Relaxed structures from a DFT study of a Ga dangling bond (backed by three N) near the interface of Si3N4 on the polar faces of GaN

They can include metastable forms and reference structures, such as a clean host or a free molecule. Learned potentials proposed many of the starting structures, and made any amorphous part.

A reaction's end (Ga75H22N146Si50, net moment 1 μB), relaxed in r2SCAN:
293
Lattice="11.4786 0 0 -0.4415 11.4701 0 -0.2932 -0.2245 23.9293" pbc="T T T"
H 7.222 10.309 0.022
N 10.158 1.233 0.445
N 0.031 6.63 0.547
N 9.183 4.406 0.689
N 1.683 0.434 0.841
N 6.99 1.968 0.798
N 3.837 2.715 0.843
N 0.76 3.567 0.84
N 6.132 4.983 0.768
N 2.164 8.858 0.828
N 10.535 9.636 0.779
N 4.301 11.092 0.785
N 3.056 5.778 0.863
N 8.301 7.356 0.925
N 5.261 8.08 0.891
N 7.412 10.406 1.009
Ga 8.736 2.501 1.249
Ga 10.131 7.841 1.344
Ga 9.227 10.973 1.31
Ga 6.526 0.277 1.449
Ga 0.4 1.68 1.359
Ga 5.69 3.174 1.408
Ga 10.949 4.877 1.42
Ga 4.75 6.263 1.412
Ga 1.782 7.03 1.363
Ga 0.838 10.183 1.381
Ga 3.37 0.902 1.453
Ga 2.582 4.087 1.464
Ga 7.845 5.562 1.461
Ga 3.914 9.339 1.489
Ga 6.995 8.616 1.555
N 0.35 1.743 3.336
N 8.791 2.508 3.267
N 10.962 4.835 3.339
N 1.687 7.09 3.348
N 10.1 7.847 3.307
N 9.213 10.939 3.29
N 6.527 0.199 3.401
N 3.468 0.949 3.404
N 5.649 3.263 3.368
N 2.566 4.004 3.406
N 7.871 5.551 3.381
N 4.81 6.319 3.382
N 3.905 9.365 3.408
N 0.809 10.123 3.356
N 6.997 8.614 3.459
Ga 1.675 0.451 3.982
Ga 10.083 1.238 3.985
Ga 7.008 1.999 3.957
Ga 3.896 2.736 4.025
Ga 0.798 3.512 3.992
Ga 9.206 4.269 3.981
Ga 6.097 5.032 4.018
Ga 3.02 5.809 3.98
Ga -0.057 6.604 4.014
Ga 8.346 7.337 4.014
Ga 2.116 8.861 4.013
Ga 10.522 9.648 3.967
Ga 7.451 10.428 4.002
Ga 5.225 8.084 4.054
Ga 4.338 11.158 4.052
N 10.079 1.224 5.948
N 6.999 1.99 5.927
N 0.801 3.515 5.947
N 9.207 4.277 5.933
N 3.015 5.807 5.945
N 10.515 9.647 5.926
N 1.677 0.458 5.957
N 3.895 2.745 5.976
N 6.108 5.035 5.96
N -0.074 6.585 5.96
N 8.335 7.346 5.955
N 5.22 8.097 5.988
N 2.123 8.873 5.96
N 7.446 10.415 5.954
N 4.335 11.16 5.997
Ga 6.555 0.212 6.592
Ga 3.438 0.967 6.612
Ga 0.364 1.738 6.606
Ga 8.753 2.495 6.585
Ga 5.668 3.247 6.588
Ga 2.568 4.026 6.594
Ga 10.971 4.791 6.589
Ga 7.877 5.555 6.563
Ga 4.776 6.302 6.598
Ga 1.705 7.085 6.591
Ga 10.094 7.878 6.598
Ga 6.997 8.627 6.575
Ga 3.886 9.369 6.603
Ga 0.797 10.144 6.6
Ga 9.207 10.912 6.606
N 8.745 2.501 8.537
N 5.661 3.242 8.54
N 10.984 4.792 8.542
N 7.872 5.568 8.499
N 4.779 6.292 8.544
N 1.71 7.088 8.533
N 10.098 7.903 8.548
N 6.988 8.631 8.52
N 3.882 9.355 8.543
N 6.542 0.2 8.553
N 3.433 0.968 8.574
N 0.365 1.739 8.574
N 2.568 4.021 8.555
N 0.799 10.132 8.566
N 9.204 10.911 8.567
Ga 9.196 4.304 9.129
Ga -0.062 6.602 9.138
Ga 8.324 7.356 9.122
Ga 5.226 8.085 9.14
Ga 1.665 0.433 9.216
Ga 10.069 1.23 9.192
Ga 6.982 1.983 9.195
Ga 3.895 2.762 9.201
Ga 0.825 3.516 9.238
Ga 6.121 5.024 9.158
Ga 3.006 5.802 9.201
Ga 2.124 8.859 9.216
Ga 7.433 10.402 9.191
Ga 4.319 11.136 9.15
Ga 10.531 9.677 9.28
N 8.335 7.38 11.037
N 10.044 1.245 11.132
N 9.191 4.344 11.053
N 6.132 4.997 11.104
N 3 5.798 11.147
N -0.064 6.635 11.057
N 5.237 8.057 11.075
N 4.272 11.093 11.095
N 1.64 0.401 11.18
N 6.981 1.967 11.161
N 3.897 2.754 11.168
N 0.825 3.524 11.237
N 2.137 8.835 11.175
N 7.411 10.404 11.159
N 10.534 9.738 11.315
Ga 6.462 0.169 11.74
Ga 3.412 0.941 11.652
Ga 8.762 2.569 11.703
Ga 10.957 4.867 11.653
Ga 7.863 5.627 11.72
Ga 4.791 6.263 11.71
Ga 10.082 7.893 11.734
Ga 6.992 8.594 11.707
Ga 0.33 1.709 11.837
Ga 5.672 3.235 11.803
Ga 1.671 7.05 11.817
Ga 3.922 9.285 11.754
Ga 2.601 4.05 11.936
Ga 9.11 11.003 11.872
Ga 0.906 10.094 12.002
H 3.378 1.052 13.351
H 0.242 1.488 13.374
N 6.084 -0.014 13.57
N 8.961 2.949 13.553
N 10.804 5.199 13.586
N 8.087 5.776 13.635
N 4.992 6.143 13.605
N 10.003 7.817 13.632
N 6.992 8.291 13.597
N 1.41 7.128 13.741
N 4.062 8.709 13.746
N 5.655 3.253 13.845
N 2.984 4.25 13.806
N 9.018 -0.008 13.939
H 4.064 1.418 13.899
H -0.003 4.533 14.004
N 1.565 9.817 13.955
H 6.623 3.513 14.059
Si 9.161 4.573 14.082
H 4.26 9.651 14.12
Si 8.405 7.421 14.154
Si 5.497 7.637 14.2
Si -0.21 6.836 14.268
Si 4.592 4.67 14.354
H 0.467 2.649 14.455
Si 2.392 8.34 14.483
H 9.316 10.962 14.484
Si 5.582 1.335 14.623
Si 6.947 11.172 14.633
Si 8.837 1.713 14.716
N 0.571 3.392 15.15
N 7.258 1.376 15.289
Si 2.201 3.888 15.275
Si 0.908 10.595 15.261
N 1.544 0.799 15.527
N 9.22 4.325 15.748
N 10.683 10.64 15.683
N 10.11 1.831 15.908
N 3.387 2.718 15.877
N 5.703 7.648 15.911
N 8.478 7.855 15.861
N 6.598 10.17 15.949
N 4.673 0.421 16
N -0.377 6.784 16.018
N 4.716 4.831 16.094
Si 10.63 3.453 16.171
N 2.818 8.041 16.171
Si -0.09 0.8 16.289
Si 3.043 1.154 16.328
H 9.061 5.112 16.364
N 1.964 5.244 16.399
Si 7.049 8.584 16.452
Si 9.814 7.578 16.902
Si 4.385 7.912 16.912
N 1.302 10.018 16.904
Si 4.561 3.339 16.995
Si 5.28 10.837 16.965
H 6.441 2.055 17.078
Si 3.455 5.384 17.208
Si 0.511 5.743 17.156
Si -0.352 10.19 17.304
N 11.084 4.199 17.616
Si 2.523 9.155 17.615
N 4.265 9.541 17.573
N 5.723 2.367 17.739
H 6.817 6.037 17.843
N 10.313 8.908 17.946
N -0.138 0.306 18.011
N 2.581 1.35 17.959
N 9.405 6.426 18.09
N 4.068 6.686 18.11
N 6.876 0.11 18.197
N 3.509 3.996 18.209
N 7.101 8.756 18.166
H 2.023 0.618 18.371
H 8.756 2.126 18.643
N 0.614 6.737 18.593
Si 7.934 5.982 18.799
Si 7.389 10.347 18.898
Si 2.676 2.733 18.951
N 9.65 2.194 19.125
Si 10.069 3.876 19.054
Si 5.935 1.268 19.164
N 8.361 4.415 19.34
N 2.11 8.84 19.348
Si 10.371 0.675 19.427
Si 10.574 6.502 19.375
N 8.993 10.659 19.518
Si 6.509 8.113 19.729
Si 10.123 9.286 19.651
Si 4.282 6.266 19.833
N 4.985 -0.067 19.96
N 1.298 3.023 19.974
Si 1.611 7.259 19.951
N 3.809 2.302 20.142
N 10.932 4.968 20.081
N 5.435 4.894 20.177
N 2.57 5.851 20.283
N 7.507 6.849 20.255
N 9.908 7.76 20.322
N 4.902 7.911 20.284
N 6.647 9.741 20.329
N 6.407 2.466 20.386
Si 7.121 4.032 20.443
N 2.148 0.311 20.523
Si 1.127 4.647 20.621
N -0.02 9.88 20.611
Si 1.725 10.056 20.595
Si 3.781 0.738 20.803
Si 4.903 3.361 20.768
Si 4.788 9.729 20.811
N 10.994 0.931 21.143
Si 1.135 1.592 21.063
H -0.382 10.693 21.126
Si 8.702 7.364 21.475
H 0.171 8.227 21.53
N 0.71 7.362 21.572
N 3.146 9.869 21.686
Si 7.268 10.085 21.927
N 8.368 0.279 22.15
N 7.368 4.3 22.181
N 0.776 4.825 22.329
N 8.215 8.738 22.328
N 4.522 3.635 22.425
N 9.552 6.021 22.368
N 5.537 10.141 22.414
H 7.565 0.82 22.494
N 4.083 0.936 22.481
Si 9.806 1.256 22.502
N 1.678 2.297 22.546
N 10.123 3.031 22.524
H 5.5 6.121 22.569
Si -0.159 6.234 22.655
Si 8.972 4.393 22.841
Si 5.791 4.723 22.948
Si 0.382 3.348 23.048
Si 4.056 10.824 22.964
Si 3.431 2.403 23.051
H 1.93 8.63 23.735
H 10.169 9.393 23.687
H 7.953 7.286 23.843
H 5.006 7.91 23.8

A reaction's end (Ga75H22N146Si50, net moment 1 μB), relaxed in r2SCAN:
293
Lattice="11.4786 0 0 -0.4415 11.4701 0 -0.2932 -0.2245 23.9293" pbc="T T T"
H 7.222 10.302 0.017
N 10.16 1.231 0.433
N 0.032 6.631 0.538
N 9.182 4.406 0.681
N 1.685 0.432 0.831
N 6.989 1.966 0.787
N 3.837 2.714 0.841
N 0.76 3.567 0.836
N 6.131 4.981 0.765
N 2.166 8.857 0.823
N 10.537 9.635 0.771
N 4.3 11.092 0.782
N 3.056 5.775 0.854
N 8.301 7.355 0.918
N 5.261 8.078 0.885
N 7.412 10.404 1.003
Ga 8.734 2.499 1.247
Ga 10.132 7.84 1.341
Ga 9.229 10.971 1.305
Ga 6.528 0.276 1.448
Ga 0.401 1.677 1.354
Ga 5.691 3.171 1.409
Ga 10.947 4.876 1.417
Ga 4.749 6.262 1.411
Ga 1.784 7.029 1.358
Ga 0.838 10.182 1.377
Ga 3.368 0.901 1.455
Ga 2.581 4.088 1.464
Ga 7.845 5.562 1.458
Ga 3.915 9.337 1.487
Ga 6.995 8.613 1.552
N 0.352 1.739 3.33
N 8.791 2.505 3.26
N 10.963 4.832 3.334
N 1.689 7.087 3.341
N 10.101 7.845 3.301
N 9.215 10.936 3.283
N 6.529 0.196 3.398
N 3.47 0.946 3.403
N 5.65 3.259 3.367
N 2.567 4.001 3.404
N 7.871 5.549 3.376
N 4.811 6.315 3.379
N 3.907 9.362 3.405
N 0.811 10.121 3.352
N 6.998 8.611 3.454
Ga 1.677 0.448 3.98
Ga 10.084 1.234 3.978
Ga 7.011 1.996 3.954
Ga 3.897 2.732 4.024
Ga 0.797 3.509 3.988
Ga 9.207 4.266 3.977
Ga 6.099 5.029 4.014
Ga 3.021 5.806 3.977
Ga -0.056 6.601 4.007
Ga 8.348 7.334 4.01
Ga 2.118 8.858 4.008
Ga 10.523 9.645 3.962
Ga 7.454 10.425 3.997
Ga 5.227 8.081 4.051
Ga 4.34 11.155 4.051
N 10.083 1.219 5.943
N 7.004 1.986 5.926
N 0.803 3.511 5.944
N 9.21 4.272 5.93
N 3.019 5.803 5.943
N 10.519 9.642 5.923
N 1.683 0.454 5.959
N 3.897 2.739 5.982
N 6.111 5.031 5.958
N -0.07 6.58 5.955
N 8.336 7.34 5.952
N 5.224 8.09 5.986
N 2.127 8.867 5.957
N 7.45 10.409 5.95
N 4.339 11.155 6
Ga 6.563 0.206 6.583
Ga 3.442 0.96 6.613
Ga 0.365 1.733 6.598
Ga 8.759 2.491 6.577
Ga 5.674 3.243 6.58
Ga 2.568 4.024 6.586
Ga 10.973 4.788 6.583
Ga 7.88 5.55 6.559
Ga 4.78 6.296 6.593
Ga 1.706 7.08 6.584
Ga 10.096 7.871 6.59
Ga 7.001 8.622 6.572
Ga 3.889 9.36 6.596
Ga 0.8 10.138 6.593
Ga 9.21 10.907 6.6
N 8.751 2.497 8.536
N 5.668 3.238 8.54
N 10.986 4.788 8.54
N 7.874 5.562 8.501
N 4.783 6.282 8.546
N 1.712 7.084 8.531
N 10.1 7.893 8.542
N 6.992 8.625 8.521
N 3.887 9.342 8.543
N 6.554 0.194 8.552
N 3.442 0.959 8.603
N 0.367 1.735 8.575
N 2.567 4.022 8.554
N 0.804 10.127 8.565
N 9.208 10.905 8.568
Ga 9.2 4.299 9.124
Ga -0.06 6.598 9.131
Ga 8.329 7.349 9.117
Ga 5.234 8.072 9.136
Ga 4.345 11.113 9.13
Ga 1.651 0.425 9.204
Ga 10.072 1.225 9.187
Ga 6.992 1.977 9.181
Ga 3.9 2.775 9.172
Ga 0.823 3.513 9.23
Ga 6.127 5.019 9.155
Ga 3.007 5.803 9.194
Ga 2.125 8.853 9.21
Ga 7.442 10.393 9.19
Ga 10.534 9.663 9.269
N 8.338 7.37 11.037
N 10.057 1.238 11.135
N 9.194 4.337 11.055
N 6.135 4.977 11.115
N 3.002 5.797 11.148
N -0.061 6.63 11.056
N 5.245 8.037 11.078
N 4.301 11.068 11.108
N 1.665 0.403 11.21
N 6.993 1.962 11.157
N 3.896 2.756 11.182
N 0.826 3.523 11.237
N 2.143 8.829 11.175
N 7.417 10.398 11.172
N 10.55 9.729 11.309
Ga 3.447 0.934 11.449
Ga 10.956 4.867 11.648
Ga 6.487 0.173 11.74
Ga 8.776 2.563 11.699
Ga 7.869 5.619 11.718
Ga 4.795 6.245 11.706
Ga 10.086 7.89 11.727
Ga 6.998 8.583 11.702
Ga 0.334 1.714 11.839
Ga 5.681 3.214 11.778
Ga 1.668 7.049 11.814
Ga 3.924 9.252 11.751
Ga 2.585 4.064 11.927
Ga 9.133 10.987 11.86
Ga 0.909 10.082 12.004
H 0.261 1.515 13.383
N 6.088 0.094 13.585
H 3.394 0.748 13.588
H 3.265 1.497 13.583
N 8.956 2.94 13.558
N 10.797 5.199 13.587
N 8.081 5.768 13.641
N 5.008 6.098 13.607
N 9.997 7.815 13.629
N 6.985 8.277 13.596
N 1.403 7.131 13.743
N 4.067 8.674 13.75
N 2.966 4.239 13.803
N 5.593 3.132 13.909
N 9.023 -0.007 13.951
H -0.008 4.535 14
N 1.6 9.827 13.968
H 6.57 3.409 14.082
Si 9.157 4.567 14.086
H 4.27 9.608 14.137
Si 8.403 7.415 14.152
Si 5.502 7.603 14.201
Si -0.218 6.836 14.267
Si 4.564 4.651 14.371
H 0.458 2.662 14.453
Si 2.392 8.331 14.49
H 9.319 10.949 14.488
Si 6.964 11.176 14.634
Si 5.716 1.396 14.697
Si 8.882 1.704 14.723
N 0.563 3.402 15.151
Si 2.182 3.906 15.28
Si 0.909 10.589 15.266
N 7.325 1.376 15.356
N 1.547 0.796 15.525
N 10.685 10.643 15.683
N 9.215 4.319 15.753
N 4.686 0.484 15.935
N 10.134 1.834 15.916
N 3.376 2.735 15.863
N 5.7 7.641 15.912
N 8.473 7.858 15.859
N 6.582 10.167 15.928
N -0.384 6.788 16.017
N 4.708 4.837 16.099
Si 10.631 3.461 16.18
N 2.812 8.031 16.177
Si -0.078 0.798 16.298
Si 3.035 1.178 16.317
H 9.052 5.107 16.366
N 1.957 5.258 16.398
Si 7.043 8.582 16.447
Si 9.808 7.58 16.902
Si 4.382 7.922 16.908
N 1.296 10.015 16.906
Si 5.279 10.858 16.941
Si 4.545 3.35 17
H 6.464 2.104 17.115
Si 3.445 5.399 17.213
Si 0.504 5.754 17.158
Si -0.357 10.189 17.307
N 4.251 9.573 17.533
N 11.086 4.208 17.618
Si 2.515 9.155 17.616
N 5.707 2.38 17.744
H 6.818 6.038 17.837
N 10.303 8.911 17.944
N -0.13 0.307 18.014
N 2.593 1.352 17.951
N 9.402 6.428 18.09
N 4.068 6.698 18.112
N 6.857 0.119 18.183
N 3.491 4.004 18.205
N 7.088 8.766 18.157
H 2.051 0.61 18.367
N 0.611 6.747 18.592
H 8.747 2.133 18.66
Si 7.931 5.983 18.798
Si 7.377 10.358 18.89
Si 2.674 2.734 18.953
N 9.654 2.2 19.115
Si 10.068 3.882 19.056
Si 5.915 1.272 19.17
N 8.359 4.417 19.337
N 2.114 8.844 19.345
Si 10.37 0.68 19.426
Si 10.572 6.508 19.377
N 8.984 10.669 19.505
Si 6.507 8.121 19.726
Si 10.113 9.292 19.65
Si 4.283 6.271 19.837
N 4.978 -0.071 19.955
N 1.3 3.024 19.973
Si 1.609 7.263 19.951
N 3.825 2.295 20.123
N 10.934 4.974 20.077
N 5.432 4.894 20.168
N 7.503 6.854 20.248
N 2.57 5.855 20.278
N 9.902 7.766 20.32
N 4.9 7.918 20.28
N 6.643 9.75 20.322
N 6.41 2.467 20.384
Si 7.122 4.033 20.444
N 2.145 0.316 20.514
Si 1.127 4.65 20.622
N -0.025 9.884 20.602
Si 1.721 10.06 20.592
Si 3.778 0.735 20.803
Si 4.903 3.363 20.767
Si 4.784 9.731 20.812
N 10.992 0.931 21.136
Si 1.131 1.593 21.062
H -0.385 10.698 21.118
Si 8.698 7.367 21.475
H 0.168 8.228 21.524
N 0.708 7.364 21.563
N 3.141 9.874 21.681
Si 7.264 10.094 21.923
N 8.363 0.285 22.141
N 7.365 4.303 22.176
N 0.776 4.827 22.325
N 8.209 8.744 22.317
N 4.517 3.636 22.419
N 9.549 6.023 22.36
N 5.532 10.146 22.407
H 7.564 0.824 22.497
N 4.081 0.938 22.476
Si 9.804 1.256 22.504
N 1.678 2.299 22.54
N 10.122 3.033 22.514
H 5.495 6.118 22.562
Si -0.161 6.236 22.654
Si 8.971 4.394 22.839
Si 5.788 4.722 22.949
Si 0.38 3.35 23.046
Si 4.053 10.827 22.966
Si 3.429 2.404 23.053
H 1.932 8.63 23.73
H 10.174 9.394 23.679
H 7.951 7.281 23.837
H 5.004 7.906 23.794

A reaction's end (Ga75H22N146Si50, net moment 1 μB), relaxed in r2SCAN:
293
Lattice="11.4786 0 0 -0.4415 11.4701 0 -0.2932 -0.2245 23.9293" pbc="T T T"
H 7.218 10.31 0.02
N 10.155 1.234 0.442
N 0.028 6.631 0.544
N 9.179 4.407 0.686
N 1.679 0.435 0.838
N 6.987 1.969 0.795
N 3.834 2.716 0.84
N 0.757 3.568 0.837
N 6.128 4.984 0.765
N 2.161 8.859 0.825
N 10.531 9.637 0.776
N 4.298 11.093 0.782
N 3.052 5.779 0.86
N 8.297 7.358 0.922
N 5.258 8.081 0.888
N 7.408 10.407 1.007
Ga 8.732 2.502 1.247
Ga 10.128 7.842 1.341
Ga 9.223 10.974 1.307
Ga 6.522 0.278 1.446
Ga 0.396 1.681 1.356
Ga 5.686 3.175 1.405
Ga 10.945 4.878 1.417
Ga 4.746 6.264 1.409
Ga 1.778 7.031 1.36
Ga 0.834 10.185 1.378
Ga 3.366 0.904 1.45
Ga 2.578 4.088 1.461
Ga 7.841 5.563 1.457
Ga 3.91 9.34 1.486
Ga 6.992 8.617 1.552
N 0.346 1.744 3.333
N 8.787 2.509 3.264
N 10.958 4.836 3.336
N 1.684 7.091 3.345
N 10.096 7.848 3.304
N 9.21 10.94 3.287
N 6.524 0.2 3.398
N 3.464 0.95 3.401
N 5.645 3.264 3.365
N 2.562 4.005 3.403
N 7.867 5.552 3.377
N 4.806 6.32 3.379
N 3.901 9.366 3.405
N 0.805 10.125 3.353
N 6.993 8.615 3.456
Ga 1.671 0.452 3.978
Ga 10.079 1.239 3.982
Ga 7.004 2 3.953
Ga 3.892 2.737 4.021
Ga 0.794 3.513 3.989
Ga 9.202 4.27 3.978
Ga 6.093 5.033 4.015
Ga 3.016 5.81 3.977
Ga -0.061 6.605 4.01
Ga 8.342 7.338 4.011
Ga 2.113 8.863 4.01
Ga 10.518 9.649 3.964
Ga 7.447 10.43 3.999
Ga 4.334 11.159 4.049
Ga 5.221 8.085 4.051
N 10.075 1.225 5.945
N 6.996 1.992 5.924
N 0.797 3.516 5.944
N 9.204 4.278 5.929
N 3.011 5.808 5.941
N 10.511 9.648 5.923
N 1.673 0.459 5.953
N 3.891 2.746 5.973
N 6.104 5.036 5.956
N -0.078 6.586 5.957
N 8.331 7.347 5.952
N 5.217 8.097 5.984
N 2.12 8.874 5.957
N 7.442 10.416 5.951
N 4.332 11.162 5.993
Ga 6.551 0.213 6.588
Ga 3.434 0.968 6.609
Ga 0.36 1.738 6.602
Ga 8.75 2.496 6.581
Ga 5.664 3.248 6.585
Ga 2.564 4.027 6.591
Ga 10.968 4.792 6.586
Ga 7.873 5.556 6.559
Ga 4.773 6.303 6.595
Ga 1.701 7.086 6.587
Ga 10.09 7.88 6.595
Ga 6.993 8.628 6.572
Ga 3.882 9.37 6.599
Ga 0.793 10.145 6.597
Ga 9.203 10.913 6.602
N 6.538 0.201 8.55
N 8.741 2.502 8.534
N 5.657 3.243 8.536
N 10.98 4.793 8.538
N 7.868 5.569 8.496
N 4.775 6.293 8.541
N 1.706 7.089 8.53
N 10.094 7.904 8.545
N 6.984 8.632 8.516
N 3.878 9.356 8.539
N 3.429 0.969 8.57
N 0.361 1.739 8.57
N 2.564 4.022 8.551
N 0.795 10.133 8.562
N 9.2 10.912 8.564
Ga 9.192 4.305 9.126
Ga -0.066 6.603 9.134
Ga 8.32 7.357 9.118
Ga 5.222 8.086 9.136
Ga 4.315 11.137 9.146
Ga 1.661 0.434 9.212
Ga 10.065 1.231 9.188
Ga 6.978 1.984 9.191
Ga 3.891 2.763 9.197
Ga 0.821 3.517 9.234
Ga 6.117 5.025 9.155
Ga 3.002 5.803 9.197
Ga 2.12 8.86 9.212
Ga 7.428 10.403 9.187
Ga 10.527 9.678 9.277
N 8.331 7.381 11.033
N 10.04 1.246 11.128
N 9.187 4.345 11.05
N 6.128 4.998 11.1
N 2.996 5.799 11.143
N -0.068 6.636 11.054
N 5.234 8.058 11.072
N 4.269 11.094 11.091
N 1.636 0.402 11.176
N 6.977 1.968 11.157
N 3.893 2.755 11.165
N 0.821 3.525 11.234
N 2.133 8.836 11.171
N 7.407 10.405 11.155
N 10.53 9.739 11.311
Ga 3.408 0.941 11.649
Ga 10.953 4.868 11.649
Ga 6.458 0.17 11.736
Ga 8.758 2.57 11.699
Ga 7.859 5.628 11.716
Ga 4.787 6.264 11.707
Ga 10.079 7.894 11.731
Ga 6.988 8.595 11.703
Ga 0.326 1.709 11.834
Ga 5.669 3.236 11.799
Ga 1.668 7.051 11.814
Ga 3.918 9.286 11.75
Ga 2.597 4.051 11.933
Ga 9.106 11.004 11.869
Ga 0.902 10.094 11.998
H 3.381 1.051 13.349
H 0.237 1.489 13.372
N 8.957 2.95 13.549
N 6.08 -0.011 13.566
N 10.801 5.2 13.583
N 8.084 5.777 13.632
N 4.988 6.145 13.602
N 9.999 7.818 13.629
N 6.988 8.292 13.593
N 1.407 7.129 13.737
N 4.059 8.71 13.742
N 5.652 3.254 13.841
N 2.981 4.25 13.803
N 9.014 -0.007 13.936
H 4.061 1.422 13.899
H -0.007 4.534 14
N 1.562 9.818 13.952
H 6.62 3.515 14.054
Si 9.157 4.574 14.079
H 4.256 9.652 14.116
Si 8.401 7.422 14.15
Si 5.494 7.638 14.197
Si -0.213 6.837 14.265
Si 4.589 4.671 14.351
H 0.464 2.65 14.452
Si 2.389 8.341 14.48
H 9.312 10.963 14.48
Si 5.578 1.337 14.621
Si 6.943 11.174 14.629
Si 8.833 1.714 14.713
N 0.568 3.393 15.146
N 7.254 1.377 15.286
Si 2.198 3.889 15.272
Si 0.904 10.596 15.257
N 1.541 0.8 15.522
N 9.217 4.326 15.745
N 10.68 10.641 15.68
N 10.106 1.831 15.904
N 3.384 2.719 15.874
N 5.7 7.65 15.908
N 8.474 7.856 15.858
N 6.595 10.172 15.946
N 4.669 0.421 15.997
N -0.38 6.785 16.015
N 4.713 4.831 16.09
Si 10.626 3.454 16.168
N 2.814 8.042 16.167
Si -0.094 0.8 16.285
Si 3.039 1.155 16.325
H 9.057 5.112 16.36
N 1.96 5.245 16.396
Si 7.046 8.585 16.449
Si 9.811 7.579 16.898
Si 4.382 7.913 16.908
N 1.299 10.019 16.9
Si 4.557 3.34 16.991
Si 5.276 10.838 16.962
H 6.437 2.056 17.075
Si 3.452 5.385 17.205
Si 0.508 5.744 17.152
Si -0.355 10.19 17.301
N 11.081 4.2 17.612
Si 2.52 9.156 17.612
N 4.262 9.542 17.57
N 5.719 2.368 17.736
H 6.814 6.038 17.84
N 10.31 8.909 17.943
N -0.141 0.307 18.008
N 2.576 1.351 17.955
N 9.401 6.427 18.087
N 4.064 6.686 18.107
N 6.872 0.111 18.194
N 3.506 3.997 18.206
N 7.098 8.757 18.162
H 2.016 0.62 18.366
H 8.754 2.127 18.638
N 0.611 6.738 18.59
Si 7.931 5.983 18.796
Si 2.673 2.734 18.948
Si 7.385 10.349 18.894
N 9.647 2.196 19.122
Si 10.066 3.877 19.051
Si 5.931 1.269 19.161
N 8.358 4.417 19.337
N 2.106 8.841 19.345
Si 10.368 0.676 19.424
Si 10.571 6.503 19.371
N 8.989 10.661 19.515
Si 10.12 9.287 19.649
Si 6.505 8.114 19.725
Si 4.279 6.267 19.83
Si 1.608 7.26 19.948
N 4.982 -0.067 19.957
N 1.296 3.024 19.972
N 3.808 2.302 20.137
N 10.929 4.969 20.077
N 5.432 4.895 20.174
N 2.567 5.852 20.28
N 7.504 6.85 20.251
N 9.905 7.761 20.319
N 4.898 7.912 20.281
N 6.644 9.742 20.326
N 6.404 2.467 20.383
Si 7.118 4.033 20.44
N 2.144 0.312 20.52
Si 1.124 4.649 20.618
N -0.023 9.881 20.609
Si 1.721 10.057 20.592
Si 3.778 0.738 20.799
Si 4.9 3.362 20.765
Si 4.785 9.729 20.808
N 10.991 0.932 21.14
Si 1.132 1.593 21.06
H -0.385 10.694 21.123
Si 8.699 7.365 21.472
H 0.168 8.228 21.527
N 0.707 7.362 21.568
N 3.143 9.87 21.682
Si 7.265 10.086 21.923
N 8.364 0.28 22.146
N 7.364 4.301 22.178
N 0.773 4.826 22.327
N 8.212 8.739 22.325
N 4.518 3.636 22.422
N 9.548 6.022 22.365
N 5.533 10.142 22.411
H 7.561 0.82 22.49
N 4.08 0.937 22.477
Si 9.802 1.256 22.499
N 1.675 2.298 22.543
N 10.119 3.031 22.521
H 5.496 6.122 22.566
Si -0.163 6.235 22.652
Si 8.969 4.394 22.838
Si 5.787 4.724 22.945
Si 3.428 2.404 23.048
Si 0.378 3.349 23.045
Si 4.053 10.825 22.961
H 1.926 8.631 23.732
H 10.164 9.394 23.684
H 7.95 7.287 23.84
H 5.002 7.911 23.797
